Relaxed structures: AlAs0.0625Sb0.9375/Al0.8125Ga0.1875Sb on GaSb(001)

Each layer is strained to the substrate's lattice, and an alloy is one quasirandom cell.

A superlattice of the two layers (Al43As2Ga5Sb46), relaxed in r2SCAN:
96
Lattice="8.6394 0 0 0 8.6394 0 0 0 37.0766" pbc="T T T"
Al 0.005 4.321 0.746
Al 4.315 4.321 0.748
Al 0.107 8.637 0.838
Al 4.213 8.637 0.842
Sb 6.481 0 2.283
Sb 2.16 4.323 2.296
Sb 6.48 4.32 2.292
As 2.159 8.638 2.291
Al 2.16 2.055 3.743
Al 2.16 6.586 3.746
Al 6.48 2.154 3.834
Al 6.48 6.486 3.834
Sb 0.023 2.144 5.346
Sb 4.298 2.144 5.345
Sb 0.022 6.497 5.347
Sb 4.298 6.497 5.346
Al 0.001 0.001 6.916
Al 4.319 0.001 6.915
Al 0.016 4.32 6.892
Al 4.304 4.32 6.892
Sb 2.16 0.001 8.462
Sb 6.48 0.001 8.462
Sb 2.16 4.32 8.461
Sb 6.48 4.32 8.461
Al 6.48 2.145 10.03
Al 2.16 2.16 10.007
Al 2.16 6.48 10.007
Al 6.48 6.496 10.03
Sb 0.017 2.138 11.575
Sb 4.303 2.138 11.575
Sb 0.017 6.502 11.576
Sb 4.303 6.502 11.575
Al 0.006 4.32 13.087
Al 4.315 4.32 13.087
Al 0.106 0.001 13.177
Al 4.214 0.001 13.175
As 2.162 0.001 14.626
Sb 6.478 0 14.62
Sb 2.16 4.319 14.635
Sb 6.48 4.319 14.628
Al 2.162 2.054 16.08
Al 2.163 6.586 16.076
Al 6.479 2.155 16.171
Al 6.479 6.485 16.17
Sb 0.024 2.139 17.678
Sb 4.299 2.144 17.683
Sb 0.026 6.5 17.672
Sb 4.297 6.495 17.678
Al 0.019 4.323 19.209
Ga 4.3 4.322 19.213
Al 0 8.636 19.25
Al 4.32 8.636 19.25
Sb 6.472 4.326 20.748
Sb 2.162 0 20.799
Sb 2.165 4.319 20.778
Sb 6.477 8.632 20.8
Al 2.164 2.165 22.339
Al 6.474 2.169 22.33
Al 2.163 6.473 22.335
Ga 6.472 6.468 22.328
Sb 4.321 2.168 23.894
Sb 8.636 2.164 23.882
Sb 4.327 6.471 23.886
Sb 8.629 6.475 23.874
Ga 4.322 4.322 25.436
Al 8.635 4.321 25.433
Al 4.324 8.638 25.438
Al 8.634 8.638 25.433
Sb 6.478 0 26.995
Sb 2.165 4.321 26.98
Sb 6.473 4.32 26.984
Sb 2.161 8.638 26.991
Al 2.164 2.166 28.545
Al 6.475 2.165 28.543
Al 2.164 6.474 28.544
Al 6.475 6.475 28.542
Sb 4.324 2.167 30.107
Sb 8.635 2.165 30.096
Sb 4.322 6.471 30.104
Sb 8.637 6.476 30.092
Al 8.637 8.637 31.647
Ga 4.326 4.322 31.658
Al 8.633 4.323 31.656
Al 4.322 8.636 31.653
Sb 2.159 0 33.194
Sb 2.166 4.319 33.19
Sb 6.472 4.325 33.233
Sb 6.48 8.633 33.207
Al 2.163 2.16 34.745
Al 2.163 6.479 34.741
Al 6.476 2.14 34.78
Ga 6.476 6.497 34.775
Sb 0.019 2.138 36.312
Sb 4.301 2.136 36.318
Sb 0.012 6.499 36.304
Sb 4.307 6.502 36.31
